Relaxed structures from a DFT study of Mn at the coincidence interface of Mo(110) with Si-terminated 3C-SiC(111)

They can include metastable forms and reference structures, such as a clean host or a free molecule. Learned potentials proposed many of the starting structures, and made any amorphous part.

A periodic cell (C40MnMo69Si40, net moment 1.8 μB), relaxed in r2SCAN with the first 32 atoms held:
150
Lattice="-2.7286 7.7175 0 -10.9142 0 0 0.1092 -0.5503 23.1472" pbc="T T T"
Si -10.949 0.038 20.033
Si -5.492 0.038 20.033
Si -10.917 6.227 20.016
Si -5.46 6.227 20.016
Si -8.182 1.572 20.094
Si -2.725 1.572 20.094
Si -10.912 3.148 20.081
Si -5.455 3.148 20.081
Si -8.202 4.701 20.083
Si -2.745 4.701 20.083
C -7.278 0.025 20.551
C -1.821 0.025 20.551
C -10.006 4.699 20.576
C -4.549 4.699 20.576
C -12.711 6.24 20.667
C -7.254 6.24 20.667
C -10.028 1.592 20.796
C -4.571 1.592 20.796
C -7.26 3.145 20.77
C -1.803 3.145 20.77
Mo -10.318 -0.107 22.623
Mo -4.861 -0.107 22.623
Mo -8.581 2.448 22.64
Mo -3.124 2.448 22.64
Mo -12.339 5.031 22.587
Mo -6.882 5.031 22.587
Mo -7.63 -0.115 22.688
Mo -2.173 -0.115 22.688
Mo -11.343 2.441 22.689
Mo -5.886 2.441 22.689
Mo -9.587 5.02 22.696
Mo -4.13 5.02 22.696
Mo -9.6 1.707 1.726
Mo -6.863 1.723 1.688
Mo -4.143 1.706 1.726
Mo -1.407 1.722 1.688
Mo -10.543 4.273 1.677
Mo -7.808 4.291 1.718
Mo -5.086 4.273 1.678
Mo -2.351 4.291 1.716
Mo -11.45 6.842 1.721
Mo -5.994 6.843 1.72
Mo -8.691 6.859 1.731
Mo -3.233 6.86 1.728
Mo -10.522 0.418 3.935
Mo -5.069 0.422 3.938
Mo -11.431 2.992 3.934
Mo -8.696 2.994 3.924
Mo -5.968 2.989 3.945
Mo -3.239 2.991 3.926
Mo -12.329 5.559 3.941
Mo -6.871 5.559 3.938
Mo -7.79 0.416 3.956
Mo -2.334 0.413 3.953
Mo -9.605 5.574 3.951
Mo -4.146 5.57 3.951
Mo -1.415 1.707 6.145
Mo -5.968 6.846 6.143
Mo -9.623 1.713 6.155
Mo -6.875 1.712 6.156
Mo -4.141 1.693 6.18
Mo -10.491 4.269 6.158
Mo -7.782 4.267 6.17
Mo -5.031 4.261 6.159
Mo -2.324 4.255 6.174
Mo -11.423 6.849 6.151
Mo -8.682 6.848 6.166
Mo -3.234 6.843 6.165
Mn -2.395 0.431 8.272
Mo -10.557 0.382 8.413
Mo -5.105 0.392 8.447
Mo -7.875 0.465 8.362
Mo -11.405 2.93 8.426
Mo -8.702 3.002 8.421
Mo -5.919 2.984 8.417
Mo -3.241 2.952 8.44
Mo -12.256 5.459 8.406
Mo -6.758 5.522 8.409
Mo -9.533 5.61 8.415
Mo -4.058 5.601 8.406
Mo -1.741 -0.032 10.501
Mo -7.142 -0.072 10.623
Mo -9.968 1.634 10.612
Mo -4.535 1.659 10.616
Mo -7.352 3.207 10.63
Mo -1.904 3.256 10.641
Mo -10.2 4.63 10.61
Mo -4.75 4.651 10.6
Mo -12.962 6.292 10.635
Mo -7.51 6.257 10.654
Si -0.087 0.076 12.523
Si -8.25 1.598 12.516
Si -2.792 1.6 12.5
Si -11.006 3.145 12.524
Si -5.548 3.147 12.524
Si -8.289 4.697 12.527
Si -2.835 4.705 12.522
Si -11.006 6.24 12.51
Si -5.542 6.257 12.492
Si -5.526 0.075 12.558
C -1.89 0.07 13.144
C -10.075 1.608 13.128
C -4.61 1.615 13.139
C -7.352 3.148 13.142
C -1.897 3.151 13.137
C -10.091 4.689 13.142
C -4.636 4.699 13.134
C -12.814 6.247 13.146
C -7.346 0.062 13.155
C -7.344 6.24 13.154
Si -7.33 0.056 15.043
Si -1.872 0.059 15.037
Si -10.058 1.603 15.03
Si -4.598 1.606 15.035
Si -7.333 3.143 15.036
Si -1.878 3.145 15.03
Si -10.062 4.688 15.035
Si -4.605 4.691 15.03
Si -12.784 6.233 15.035
Si -7.323 6.229 15.039
C -9.139 0.064 15.635
C -3.68 0.064 15.635
C -6.413 1.601 15.644
C -0.957 1.603 15.64
C -9.144 3.145 15.642
C -3.686 3.15 15.643
C -11.87 4.682 15.633
C -6.411 4.68 15.636
C -9.134 6.228 15.64
C -3.679 6.23 15.637
Si -9.122 0.057 17.537
Si -3.663 0.057 17.537
Si -11.854 4.681 17.538
Si -6.395 4.679 17.539
Si -9.124 6.221 17.546
Si -3.668 6.222 17.544
Si -6.402 1.599 17.553
Si -0.945 1.6 17.551
Si -9.13 3.145 17.556
Si -3.672 3.147 17.556
C -10.922 0.058 18.141
C -5.464 0.057 18.141
C -10.942 6.224 18.112
C -5.485 6.224 18.112
C -8.22 1.61 18.172
C -2.763 1.61 18.172
C -10.944 3.13 18.168
C -5.486 3.129 18.169
C -8.192 4.678 18.16
C -2.735 4.68 18.16

A periodic cell (C40MnMo69Si40, net moment 3 μB), relaxed in r2SCAN with the first 32 atoms held:
150
Lattice="-2.7286 7.7175 0 -10.9142 0 0 0.1092 -0.5503 23.1472" pbc="T T T"
Si -10.949 0.038 20.033
Si -5.492 0.038 20.033
Si -10.917 6.227 20.016
Si -5.46 6.227 20.016
Si -8.182 1.572 20.094
Si -2.725 1.572 20.094
Si -10.912 3.148 20.081
Si -5.455 3.148 20.081
Si -8.202 4.701 20.083
Si -2.745 4.701 20.083
C -7.278 0.025 20.551
C -1.821 0.025 20.551
C -10.006 4.699 20.576
C -4.549 4.699 20.576
C -12.711 6.24 20.667
C -7.254 6.24 20.667
C -10.028 1.592 20.796
C -4.571 1.592 20.796
C -7.26 3.145 20.77
C -1.803 3.145 20.77
Mo -10.318 -0.107 22.623
Mo -4.861 -0.107 22.623
Mo -8.581 2.448 22.64
Mo -3.124 2.448 22.64
Mo -12.339 5.031 22.587
Mo -6.882 5.031 22.587
Mo -7.63 -0.115 22.688
Mo -2.173 -0.115 22.688
Mo -11.343 2.441 22.689
Mo -5.886 2.441 22.689
Mo -9.587 5.02 22.696
Mo -4.13 5.02 22.696
Mo -9.603 1.709 1.723
Mo -6.867 1.724 1.686
Mo -4.144 1.71 1.721
Mo -1.408 1.725 1.686
Mo -10.545 4.275 1.676
Mo -7.813 4.294 1.714
Mo -5.089 4.274 1.676
Mo -2.354 4.296 1.717
Mo -11.454 6.845 1.718
Mo -5.996 6.846 1.718
Mo -8.693 6.863 1.726
Mo -3.238 6.862 1.726
Mo -10.528 0.425 3.935
Mo -7.797 0.419 3.95
Mo -5.074 0.426 3.933
Mo -11.435 2.996 3.932
Mo -8.701 2.998 3.922
Mo -5.974 2.997 3.932
Mo -3.245 2.998 3.921
Mo -12.333 5.562 3.934
Mo -9.615 5.578 3.949
Mo -6.875 5.564 3.93
Mo -4.154 5.581 3.946
Mo -2.341 0.421 3.953
Mo -5.045 4.274 6.148
Mo -5.978 6.859 6.144
Mo -9.63 1.718 6.153
Mo -6.893 1.711 6.155
Mo -4.176 1.719 6.158
Mo -1.426 1.716 6.15
Mo -10.499 4.276 6.155
Mo -7.784 4.269 6.159
Mo -2.332 4.274 6.159
Mo -8.684 6.844 6.152
Mo -11.434 6.868 6.157
Mo -3.238 6.851 6.158
Mo -7.859 0.466 8.338
Mo -10.574 0.4 8.43
Mo -5.114 0.39 8.403
Mo -2.43 0.466 8.369
Mo -11.39 2.97 8.421
Mo -8.707 2.986 8.423
Mo -5.921 2.979 8.427
Mo -3.25 3.006 8.418
Mo -12.265 5.479 8.401
Mo -6.804 5.479 8.401
Mo -9.532 5.604 8.398
Mo -4.091 5.622 8.411
Mn -7.212 -0.085 10.644
Mo -1.635 -0.068 10.628
Mo -9.973 1.646 10.629
Mo -4.513 1.64 10.629
Mo -7.351 3.2 10.632
Mo -1.896 3.174 10.63
Mo -10.214 4.649 10.616
Mo -4.743 4.625 10.611
Mo -12.928 6.26 10.636
Mo -7.488 6.302 10.644
Si -5.527 0.066 12.543
Si -8.242 1.586 12.519
Si -2.785 1.588 12.518
Si -11 3.137 12.53
Si -5.545 3.131 12.52
Si -8.286 4.698 12.515
Si -2.825 4.688 12.523
Si -10.999 6.228 12.528
Si -5.539 6.234 12.505
Si -10.96 0.061 12.563
C -1.875 0.054 13.149
C -10.059 1.605 13.144
C -4.606 1.6 13.139
C -7.348 3.144 13.137
C -1.889 3.139 13.144
C -10.082 4.681 13.149
C -4.627 4.679 13.137
C -7.343 6.234 13.149
C -7.34 0.055 13.159
C -12.798 6.224 13.17
Si -7.323 0.049 15.048
Si -1.866 0.049 15.041
Si -10.049 1.598 15.04
Si -4.594 1.598 15.035
Si -7.328 3.138 15.032
Si -1.871 3.137 15.038
Si -10.054 4.68 15.039
Si -4.6 4.681 15.032
Si -7.32 6.223 15.037
Si -12.777 6.22 15.052
C -9.133 0.057 15.643
C -3.675 0.057 15.634
C -6.408 1.596 15.645
C -0.951 1.594 15.645
C -9.136 3.14 15.648
C -3.681 3.141 15.645
C -11.862 4.671 15.642
C -6.407 4.674 15.635
C -9.128 6.221 15.644
C -3.675 6.221 15.643
Si -9.118 0.052 17.541
Si -3.661 0.053 17.537
Si -11.849 4.675 17.543
Si -6.393 4.676 17.539
Si -9.12 6.217 17.547
Si -3.666 6.217 17.548
Si -6.399 1.597 17.554
Si -0.942 1.595 17.554
Si -9.125 3.141 17.559
Si -3.669 3.142 17.557
C -10.92 0.053 18.143
C -5.462 0.054 18.142
C -10.939 6.22 18.114
C -5.483 6.221 18.113
C -8.217 1.606 18.174
C -2.76 1.606 18.173
C -10.94 3.125 18.171
C -5.483 3.127 18.169
C -8.189 4.675 18.162
C -2.733 4.675 18.162

A periodic cell (C40MnMo69Si40, net moment 2.9 μB), relaxed in r2SCAN with the first 32 atoms held:
150
Lattice="-2.7286 7.7175 0 -10.9142 0 0 0.1092 -0.5503 23.1472" pbc="T T T"
Si -10.949 0.038 20.033
Si -5.492 0.038 20.033
Si -10.917 6.227 20.016
Si -5.46 6.227 20.016
Si -8.182 1.572 20.094
Si -2.725 1.572 20.094
Si -10.912 3.148 20.081
Si -5.455 3.148 20.081
Si -8.202 4.701 20.083
Si -2.745 4.701 20.083
C -7.278 0.025 20.551
C -1.821 0.025 20.551
C -10.006 4.699 20.576
C -4.549 4.699 20.576
C -12.711 6.24 20.667
C -7.254 6.24 20.667
C -10.028 1.592 20.796
C -4.571 1.592 20.796
C -7.26 3.145 20.77
C -1.803 3.145 20.77
Mo -10.318 -0.107 22.623
Mo -4.861 -0.107 22.623
Mo -8.581 2.448 22.64
Mo -3.124 2.448 22.64
Mo -12.339 5.031 22.587
Mo -6.882 5.031 22.587
Mo -7.63 -0.115 22.688
Mo -2.173 -0.115 22.688
Mo -11.343 2.441 22.689
Mo -5.886 2.441 22.689
Mo -9.587 5.02 22.696
Mo -4.13 5.02 22.696
Mo -9.607 1.715 1.724
Mo -6.871 1.729 1.685
Mo -4.151 1.714 1.723
Mo -1.415 1.73 1.687
Mo -10.552 4.28 1.674
Mo -7.818 4.3 1.715
Mo -5.094 4.281 1.676
Mo -2.36 4.299 1.714
Mo -11.459 6.85 1.718
Mo -8.699 6.868 1.727
Mo -6.002 6.851 1.718
Mo -3.241 6.87 1.727
Mo -10.544 0.433 3.93
Mo -7.809 0.431 3.949
Mo -5.083 0.436 3.935
Mo -11.446 3.006 3.934
Mo -8.716 3.007 3.919
Mo -5.991 3.006 3.934
Mo -3.256 3.009 3.92
Mo -12.343 5.574 3.935
Mo -9.622 5.587 3.95
Mo -6.888 5.575 3.933
Mo -4.168 5.588 3.947
Mo -2.353 0.431 3.955
Mo -1.445 1.731 6.147
Mo -5.057 4.289 6.147
Mo -11.456 6.876 6.143
Mo -9.64 1.734 6.153
Mo -6.904 1.732 6.152
Mo -4.189 1.729 6.16
Mo -10.509 4.288 6.153
Mo -7.797 4.292 6.171
Mo -2.351 4.286 6.158
Mo -8.72 6.872 6.157
Mo -5.998 6.869 6.153
Mo -3.256 6.865 6.157
Mo -10.606 0.414 8.421
Mo -5.161 0.416 8.422
Mo -7.907 0.483 8.38
Mo -2.445 0.502 8.379
Mo -11.404 2.992 8.415
Mo -8.731 3.007 8.429
Mo -5.948 3.006 8.417
Mo -3.271 3.025 8.413
Mo -12.287 5.503 8.384
Mo -6.829 5.505 8.362
Mo -9.573 5.634 8.399
Mo -4.117 5.637 8.413
Mo -7.091 -0.083 10.638
Mo -1.664 -0.089 10.638
Mo -9.936 1.612 10.626
Mo -4.501 1.611 10.624
Mo -7.35 3.203 10.64
Mo -1.875 3.173 10.623
Mo -10.19 4.598 10.608
Mo -4.724 4.603 10.611
Mo -12.926 6.276 10.633
Mn -7.396 6.259 10.659
Si -8.214 1.573 12.516
Si -2.766 1.572 12.515
Si -10.975 3.118 12.523
Si -5.522 3.121 12.527
Si -8.254 4.681 12.519
Si -2.802 4.675 12.515
Si -10.965 6.214 12.51
Si -5.517 6.205 12.524
Si -10.949 0.047 12.564
Si -5.485 0.039 12.553
C -7.309 0.038 13.149
C -10.036 1.586 13.138
C -4.582 1.585 13.14
C -7.322 3.125 13.144
C -1.864 3.124 13.138
C -10.056 4.665 13.142
C -4.598 4.662 13.146
C -1.858 0.036 13.153
C -12.772 6.212 13.156
C -7.314 6.211 13.168
Si -7.308 0.039 15.039
Si -1.853 0.04 15.043
Si -10.034 1.588 15.037
Si -4.579 1.588 15.038
Si -7.313 3.127 15.036
Si -1.856 3.127 15.033
Si -10.041 4.671 15.036
Si -4.584 4.67 15.038
Si -12.761 6.211 15.042
Si -7.305 6.212 15.052
C -9.118 0.048 15.636
C -3.661 0.05 15.641
C -6.395 1.585 15.644
C -0.937 1.585 15.643
C -9.124 3.131 15.646
C -3.666 3.131 15.646
C -11.849 4.663 15.638
C -6.391 4.662 15.642
C -9.118 6.212 15.644
C -3.659 6.212 15.641
Si -9.109 0.047 17.538
Si -3.652 0.048 17.54
Si -11.842 4.67 17.541
Si -6.384 4.669 17.543
Si -9.115 6.212 17.548
Si -3.656 6.212 17.547
Si -6.391 1.59 17.553
Si -0.934 1.591 17.553
Si -9.118 3.136 17.558
Si -3.66 3.136 17.558
C -10.912 0.049 18.142
C -5.455 0.049 18.143
C -10.933 6.216 18.113
C -5.475 6.216 18.114
C -8.21 1.602 18.173
C -2.752 1.602 18.174
C -10.933 3.121 18.17
C -5.476 3.12 18.171
C -8.183 4.671 18.163
C -2.726 4.671 18.162

A periodic cell (C40MnMo69Si40, net moment 1.9 μB), relaxed in r2SCAN with the first 32 atoms held:
150
Lattice="-2.7286 7.7175 0 -10.9142 0 0 0.1092 -0.5503 23.1472" pbc="T T T"
Si -10.949 0.038 20.033
Si -5.492 0.038 20.033
Si -10.917 6.227 20.016
Si -5.46 6.227 20.016
Si -8.182 1.572 20.094
Si -2.725 1.572 20.094
Si -10.912 3.148 20.081
Si -5.455 3.148 20.081
Si -8.202 4.701 20.083
Si -2.745 4.701 20.083
C -7.278 0.025 20.551
C -1.821 0.025 20.551
C -10.006 4.699 20.576
C -4.549 4.699 20.576
C -12.711 6.24 20.667
C -7.254 6.24 20.667
C -10.028 1.592 20.796
C -4.571 1.592 20.796
C -7.26 3.145 20.77
C -1.803 3.145 20.77
Mo -10.318 -0.107 22.623
Mo -4.861 -0.107 22.623
Mo -8.581 2.448 22.64
Mo -3.124 2.448 22.64
Mo -12.339 5.031 22.587
Mo -6.882 5.031 22.587
Mo -7.63 -0.115 22.688
Mo -2.173 -0.115 22.688
Mo -11.343 2.441 22.689
Mo -5.886 2.441 22.689
Mo -9.587 5.02 22.696
Mo -4.13 5.02 22.696
Mo -9.609 1.716 1.725
Mo -6.873 1.733 1.69
Mo -4.151 1.716 1.726
Mo -1.416 1.733 1.689
Mo -10.551 4.282 1.678
Mo -7.817 4.302 1.718
Mo -5.095 4.282 1.678
Mo -2.361 4.302 1.717
Mo -11.46 6.853 1.721
Mo -8.701 6.871 1.73
Mo -6.003 6.853 1.721
Mo -3.243 6.871 1.731
Mo -10.544 0.44 3.935
Mo -5.088 0.442 3.937
Mo -11.447 3.01 3.934
Mo -8.715 3.014 3.922
Mo -5.991 3.012 3.939
Mo -3.261 3.015 3.932
Mo -12.345 5.579 3.937
Mo -6.889 5.579 3.937
Mo -7.808 0.435 3.96
Mo -2.354 0.435 3.955
Mo -9.627 5.596 3.951
Mo -4.168 5.593 3.953
Mo -10.517 4.295 6.148
Mo -9.646 1.74 6.16
Mo -6.906 1.745 6.156
Mo -4.19 1.74 6.16
Mo -1.448 1.734 6.155
Mo -7.812 4.297 6.16
Mo -5.081 4.311 6.174
Mo -2.351 4.29 6.163
Mo -11.461 6.884 6.154
Mo -8.709 6.873 6.173
Mo -6.003 6.883 6.156
Mo -3.258 6.868 6.164
Mo -10.611 0.426 8.427
Mo -5.176 0.43 8.43
Mo -7.907 0.511 8.398
Mo -2.489 0.459 8.393
Mo -11.41 2.99 8.412
Mo -5.945 3.031 8.42
Mo -3.273 3.014 8.412
Mo -8.711 3.061 8.417
Mo -12.282 5.498 8.39
Mn -6.814 5.52 8.357
Mo -9.574 5.649 8.404
Mo -4.103 5.641 8.421
Mo -7.111 -0.096 10.646
Mo -1.649 -0.077 10.64
Mo -9.952 1.607 10.619
Mo -4.479 1.6 10.617
Mo -7.325 3.091 10.62
Mo -1.875 3.165 10.627
Mo -10.176 4.608 10.6
Mo -4.722 4.584 10.586
Mo -12.893 6.275 10.631
Mo -7.438 6.251 10.565
Si -5.476 0.032 12.541
Si -8.214 1.563 12.524
Si -2.754 1.569 12.518
Si -10.969 3.114 12.52
Si -5.513 3.109 12.518
Si -8.245 4.667 12.488
Si -2.801 4.671 12.51
Si -10.967 6.204 12.518
Si -5.509 6.204 12.498
Si -10.941 0.039 12.561
C -7.303 0.026 13.149
C -1.851 0.03 13.149
C -10.033 1.58 13.14
C -4.573 1.575 13.133
C -7.315 3.117 13.138
C -1.859 3.122 13.137
C -10.047 4.656 13.132
C -4.598 4.657 13.137
C -7.307 6.199 13.141
C -12.77 6.204 13.16
Si -7.303 0.034 15.038
Si -1.849 0.034 15.038
Si -10.033 1.584 15.038
Si -4.575 1.582 15.033
Si -7.31 3.123 15.031
Si -1.852 3.123 15.031
Si -10.034 4.665 15.029
Si -4.581 4.666 15.031
Si -12.757 6.206 15.044
Si -7.3 6.205 15.034
C -9.114 0.043 15.635
C -3.659 0.042 15.632
C -6.391 1.581 15.64
C -0.935 1.58 15.641
C -9.12 3.127 15.644
C -3.663 3.126 15.642
C -11.843 4.658 15.635
C -6.389 4.66 15.635
C -9.111 6.207 15.637
C -3.656 6.207 15.639
Si -9.107 0.045 17.537
Si -3.651 0.044 17.535
Si -11.838 4.667 17.539
Si -6.383 4.667 17.538
Si -9.111 6.209 17.544
Si -3.655 6.209 17.546
Si -6.389 1.588 17.551
Si -0.933 1.587 17.552
Si -9.116 3.134 17.557
Si -3.659 3.133 17.555
C -10.911 0.047 18.141
C -5.454 0.046 18.14
C -10.93 6.213 18.111
C -5.474 6.213 18.112
C -8.208 1.599 18.172
C -2.752 1.599 18.171
C -10.931 3.118 18.169
C -5.474 3.119 18.168
C -8.181 4.669 18.161
C -2.723 4.668 18.16

A periodic cell (C40MnMo69Si40, net moment 3.2 μB), relaxed in r2SCAN with the first 32 atoms held:
150
Lattice="-2.7286 7.7175 0 -10.9142 0 0 0.1092 -0.5503 23.1472" pbc="T T T"
Si -10.949 0.038 20.033
Si -5.492 0.038 20.033
Si -10.917 6.227 20.016
Si -5.46 6.227 20.016
Si -8.182 1.572 20.094
Si -2.725 1.572 20.094
Si -10.912 3.148 20.081
Si -5.455 3.148 20.081
Si -8.202 4.701 20.083
Si -2.745 4.701 20.083
C -7.278 0.025 20.551
C -1.821 0.025 20.551
C -10.006 4.699 20.576
C -4.549 4.699 20.576
C -12.711 6.24 20.667
C -7.254 6.24 20.667
C -10.028 1.592 20.796
C -4.571 1.592 20.796
C -7.26 3.145 20.77
C -1.803 3.145 20.77
Mo -10.318 -0.107 22.623
Mo -4.861 -0.107 22.623
Mo -8.581 2.448 22.64
Mo -3.124 2.448 22.64
Mo -12.339 5.031 22.587
Mo -6.882 5.031 22.587
Mo -7.63 -0.115 22.688
Mo -2.173 -0.115 22.688
Mo -11.343 2.441 22.689
Mo -5.886 2.441 22.689
Mo -9.587 5.02 22.696
Mo -4.13 5.02 22.696
Mo -9.608 1.714 1.721
Mo -6.871 1.731 1.685
Mo -4.151 1.714 1.722
Mo -1.415 1.731 1.685
Mo -10.55 4.281 1.675
Mo -7.816 4.3 1.713
Mo -5.093 4.281 1.675
Mo -2.359 4.299 1.714
Mo -11.459 6.85 1.715
Mo -8.699 6.868 1.727
Mo -6.001 6.852 1.715
Mo -3.242 6.869 1.73
Mo -10.541 0.435 3.927
Mo -5.081 0.437 3.926
Mo -11.443 3.005 3.934
Mo -8.71 3.009 3.919
Mo -5.987 3.007 3.931
Mo -3.253 3.012 3.922
Mo -12.342 5.576 3.934
Mo -9.622 5.591 3.942
Mo -6.88 5.573 3.935
Mo -4.164 5.592 3.945
Mo -7.811 0.434 3.951
Mo -2.349 0.432 3.951
Mo -6.893 1.731 6.145
Mo -10.512 4.29 6.145
Mo -11.45 6.875 6.143
Mo -8.711 6.866 6.146
Mo -5.994 6.876 6.144
Mo -9.638 1.738 6.164
Mo -4.184 1.732 6.154
Mo -1.441 1.733 6.15
Mo -7.811 4.29 6.153
Mo -5.055 4.282 6.157
Mo -2.346 4.287 6.16
Mo -3.253 6.867 6.161
Mo -10.609 0.409 8.438
Mo -5.16 0.43 8.425
Mo -7.908 0.478 8.36
Mo -2.442 0.496 8.384
Mo -11.392 3.003 8.408
Mo -8.725 3.015 8.387
Mo -5.961 3.013 8.381
Mo -3.283 3.021 8.413
Mo -12.276 5.501 8.391
Mo -6.812 5.528 8.365
Mo -9.544 5.627 8.406
Mo -4.1 5.646 8.422
Mo -7.149 -0.086 10.629
Mo -1.657 -0.051 10.643
Mo -9.925 1.615 10.623
Mo -4.486 1.622 10.621
Mo -1.872 3.155 10.616
Mo -10.187 4.601 10.611
Mo -4.743 4.595 10.61
Mo -12.925 6.243 10.642
Mo -7.454 6.287 10.625
Mn -7.323 3.159 10.659
Si -5.502 0.051 12.549
Si -8.222 1.578 12.525
Si -2.766 1.577 12.525
Si -10.975 3.117 12.524
Si -5.528 3.121 12.534
Si -8.257 4.681 12.515
Si -2.807 4.671 12.516
Si -10.977 6.216 12.519
Si -5.519 6.213 12.509
Si -10.948 0.046 12.559
C -10.041 1.585 13.144
C -4.587 1.588 13.142
C -1.866 3.125 13.142
C -10.059 4.665 13.138
C -4.605 4.665 13.142
C -7.319 0.04 13.158
C -1.861 0.037 13.153
C -7.33 3.128 13.153
C -12.777 6.208 13.16
C -7.322 6.218 13.156
Si -7.312 0.04 15.045
Si -1.854 0.04 15.042
Si -10.038 1.589 15.041
Si -4.583 1.588 15.04
Si -7.317 3.13 15.045
Si -1.858 3.128 15.037
Si -10.042 4.671 15.035
Si -4.587 4.672 15.036
Si -12.764 6.211 15.044
Si -7.306 6.214 15.042
C -9.121 0.048 15.639
C -3.664 0.049 15.638
C -6.397 1.585 15.649
C -0.94 1.585 15.645
C -3.669 3.132 15.646
C -11.85 4.664 15.639
C -6.394 4.667 15.642
C -9.118 6.212 15.641
C -3.661 6.213 15.642
C -9.129 3.132 15.652
Si -9.111 0.047 17.539
Si -3.654 0.047 17.539
Si -11.843 4.67 17.541
Si -6.385 4.671 17.542
Si -9.115 6.212 17.547
Si -3.658 6.212 17.547
Si -6.392 1.59 17.556
Si -0.936 1.59 17.554
Si -9.121 3.137 17.56
Si -3.662 3.137 17.558
C -10.914 0.049 18.143
C -5.456 0.049 18.143
C -10.934 6.216 18.114
C -5.476 6.217 18.114
C -8.212 1.602 18.174
C -2.755 1.602 18.173
C -10.935 3.121 18.172
C -5.477 3.121 18.171
C -8.184 4.671 18.163
C -2.727 4.671 18.162

A periodic cell (C40MnMo69Si40, net moment 2.4 μB), relaxed in r2SCAN with the first 32 atoms held:
150
Lattice="-2.7286 7.7175 0 -10.9142 0 0 0.1092 -0.5503 23.1472" pbc="T T T"
Si -10.949 0.038 20.033
Si -5.492 0.038 20.033
Si -10.917 6.227 20.016
Si -5.46 6.227 20.016
Si -8.182 1.572 20.094
Si -2.725 1.572 20.094
Si -10.912 3.148 20.081
Si -5.455 3.148 20.081
Si -8.202 4.701 20.083
Si -2.745 4.701 20.083
C -7.278 0.025 20.551
C -1.821 0.025 20.551
C -10.006 4.699 20.576
C -4.549 4.699 20.576
C -12.711 6.24 20.667
C -7.254 6.24 20.667
C -10.028 1.592 20.796
C -4.571 1.592 20.796
C -7.26 3.145 20.77
C -1.803 3.145 20.77
Mo -10.318 -0.107 22.623
Mo -4.861 -0.107 22.623
Mo -8.581 2.448 22.64
Mo -3.124 2.448 22.64
Mo -12.339 5.031 22.587
Mo -6.882 5.031 22.587
Mo -7.63 -0.115 22.688
Mo -2.173 -0.115 22.688
Mo -11.343 2.441 22.689
Mo -5.886 2.441 22.689
Mo -9.587 5.02 22.696
Mo -4.13 5.02 22.696
Mo -9.606 1.711 1.726
Mo -6.87 1.728 1.69
Mo -4.15 1.711 1.726
Mo -1.413 1.727 1.688
Mo -10.55 4.278 1.678
Mo -7.816 4.297 1.717
Mo -5.092 4.277 1.678
Mo -2.36 4.296 1.718
Mo -11.458 6.847 1.72
Mo -5.999 6.848 1.722
Mo -8.699 6.866 1.73
Mo -3.241 6.867 1.729
Mo -10.542 0.43 3.936
Mo -5.081 0.43 3.937
Mo -11.446 3.001 3.934
Mo -8.709 3.002 3.925
Mo -5.988 3.001 3.937
Mo -3.255 3.002 3.927
Mo -12.342 5.569 3.937
Mo -6.884 5.568 3.937
Mo -7.806 0.423 3.955
Mo -2.354 0.428 3.962
Mo -9.617 5.582 3.955
Mo -4.164 5.583 3.951
Mo -9.645 1.723 6.153
Mo -6.898 1.72 6.153
Mo -4.207 1.739 6.18
Mo -1.445 1.723 6.153
Mo -10.513 4.278 6.151
Mo -7.791 4.269 6.176
Mo -5.052 4.291 6.155
Mo -2.348 4.281 6.167
Mo -11.451 6.868 6.153
Mo -8.706 6.851 6.158
Mo -5.994 6.866 6.155
Mo -3.249 6.859 6.161
Mo -10.601 0.408 8.426
Mo -5.142 0.378 8.424
Mo -7.875 0.509 8.374
Mo -2.453 0.47 8.376
Mn -5.936 2.931 8.43
Mo -11.405 2.985 8.409
Mo -8.733 3.008 8.423
Mo -3.274 2.997 8.426
Mo -6.824 5.446 8.398
Mo -12.275 5.497 8.392
Mo -9.565 5.623 8.406
Mo -4.112 5.622 8.414
Mo -7.121 -0.113 10.63
Mo -1.658 -0.071 10.639
Mo -9.947 1.63 10.623
Mo -4.493 1.638 10.584
Mo -7.331 3.196 10.595
Mo -1.881 3.186 10.622
Mo -10.189 4.609 10.605
Mo -4.738 4.598 10.599
Mo -12.917 6.275 10.637
Mo -7.418 6.294 10.617
Si -5.491 0.056 12.547
Si -8.215 1.582 12.504
Si -2.77 1.584 12.51
Si -10.98 3.124 12.522
Si -5.523 3.125 12.516
Si -8.256 4.684 12.499
Si -2.807 4.681 12.512
Si -10.977 6.219 12.518
Si -5.513 6.22 12.511
Si -10.948 0.054 12.559
C -7.315 0.045 13.147
C -1.859 0.048 13.149
C -10.036 1.594 13.136
C -4.586 1.594 13.136
C -7.323 3.133 13.131
C -1.869 3.132 13.138
C -10.057 4.669 13.134
C -4.604 4.67 13.14
C -7.319 6.221 13.149
C -12.778 6.217 13.159
Si -7.31 0.044 15.037
Si -1.854 0.045 15.039
Si -10.036 1.593 15.034
Si -4.581 1.593 15.036
Si -7.316 3.132 15.029
Si -1.858 3.131 15.032
Si -10.04 4.675 15.03
Si -4.585 4.675 15.033
Si -12.763 6.215 15.043
Si -7.306 6.216 15.037
C -9.12 0.052 15.635
C -3.664 0.052 15.634
C -6.397 1.59 15.64
C -0.938 1.589 15.641
C -9.124 3.135 15.643
C -3.668 3.135 15.644
C -11.849 4.667 15.636
C -6.394 4.668 15.634
C -9.117 6.217 15.637
C -3.661 6.217 15.639
Si -9.11 0.049 17.537
Si -3.654 0.049 17.536
Si -11.842 4.672 17.539
Si -6.386 4.672 17.538
Si -9.114 6.214 17.544
Si -3.658 6.214 17.546
Si -6.393 1.593 17.551
Si -0.935 1.593 17.552
Si -9.118 3.139 17.556
Si -3.661 3.139 17.557
C -10.913 0.051 18.141
C -5.456 0.051 18.14
C -10.933 6.218 18.112
C -5.477 6.218 18.112
C -8.211 1.604 18.172
C -2.754 1.603 18.171
C -10.934 3.123 18.168
C -5.477 3.123 18.168
C -8.183 4.673 18.16
C -2.726 4.673 18.16
